Relaxed structures: Pm-3m BaMoO3(111) on P63/mmc Ru(0001)

3 cells of BaMoO3(111) on 13 of Ru(0001), with [11-2] along [7-5-20]; the film is strained by −1.4% and −1.4% in the plane and +1.2% along its normal. The learned potential PET-MAD placed the film on the substrate, for up to three pairs of terminations. DFT then relaxed up to 6 Å on each side of the interface, with the rest of the substrate held and the rest of the film rigid, and the same atoms of each slab alone.

The strained slab of Pm-3m BaMoO3(111) alone (15 Ba, 15 Mo and 45 O atoms), relaxed in r2SCAN+rVV10:
75
Lattice="-2.6992 9.3502 0 -6.7479 -7.0126 0 0 0 24" pbc="T T F"
Mo -8.534 -0.784 6.87
Mo -3.136 0.775 6.87
Mo -7.184 4.671 6.87
O -4.97 -3.045 7.531
O -6.874 -1.194 7.511
O -4.326 -0.446 7.532
O -1.476 0.364 7.511
O -3.62 2.41 7.531
O -8.375 3.45 7.532
O -5.525 4.26 7.511
O -2.977 5.008 7.532
O -2.271 7.864 7.531
Ba -7.641 -3.899 7.815
Ba -6.291 1.555 7.815
Ba -4.942 7.009 7.815
Mo -5.389 -1.562 8.814
Mo -9.438 2.334 8.814
Mo -4.039 3.892 8.814
O -7.189 -5.44 10.013
O -6.524 -2.746 10.013
O -3.785 -1.96 10.012
O -5.84 0.014 10.013
O -7.834 1.936 10.012
O -5.174 2.708 10.013
O -2.436 3.494 10.012
O -4.49 5.469 10.013
O -3.825 8.163 10.013
Ba -8.532 -0.785 10.139
Ba -3.134 0.774 10.139
Ba -7.183 4.67 10.139
Mo -7.628 -3.902 11.246
Mo -6.279 1.552 11.246
Mo -4.929 7.006 11.246
O -6.054 -4.289 12.408
O -8.078 -2.346 12.406
Ba -5.378 -1.565 12.407
O -2.68 -0.787 12.406
O -7.4 0.381 12.406
O -4.705 1.165 12.408
O -2.002 1.939 12.406
Ba -9.427 2.331 12.407
O -6.729 3.108 12.406
Ba -4.028 3.89 12.407
O -6.051 5.835 12.406
O -3.355 6.62 12.408
Mo -8.528 -0.785 13.551
Mo -3.13 0.773 13.551
Mo -7.179 4.669 13.551
O -4.922 -3.136 14.725
O -6.963 -1.175 14.724
O -4.245 -0.385 14.724
O -1.565 0.384 14.724
O -8.97 0.76 14.725
O -3.572 2.318 14.725
O -8.294 3.51 14.724
O -5.614 4.28 14.724
O -2.896 5.069 14.724
Ba -7.63 -3.902 14.812
Ba -6.28 1.552 14.812
Ba -4.931 7.006 14.812
Mo -5.383 -1.564 16.064
Mo -9.432 2.332 16.064
Mo -4.034 3.89 16.064
O -3.86 -1.935 16.947
O -7.909 1.961 16.947
O -2.51 3.519 16.947
O -7.166 -5.515 16.954
O -6.462 -2.698 16.952
O -5.817 -0.061 16.954
O -5.112 2.757 16.952
O -4.467 5.393 16.954
O -3.763 8.211 16.952
Ba -8.528 -0.784 17.147
Ba -3.13 0.775 17.147
Ba -7.179 4.67 17.147
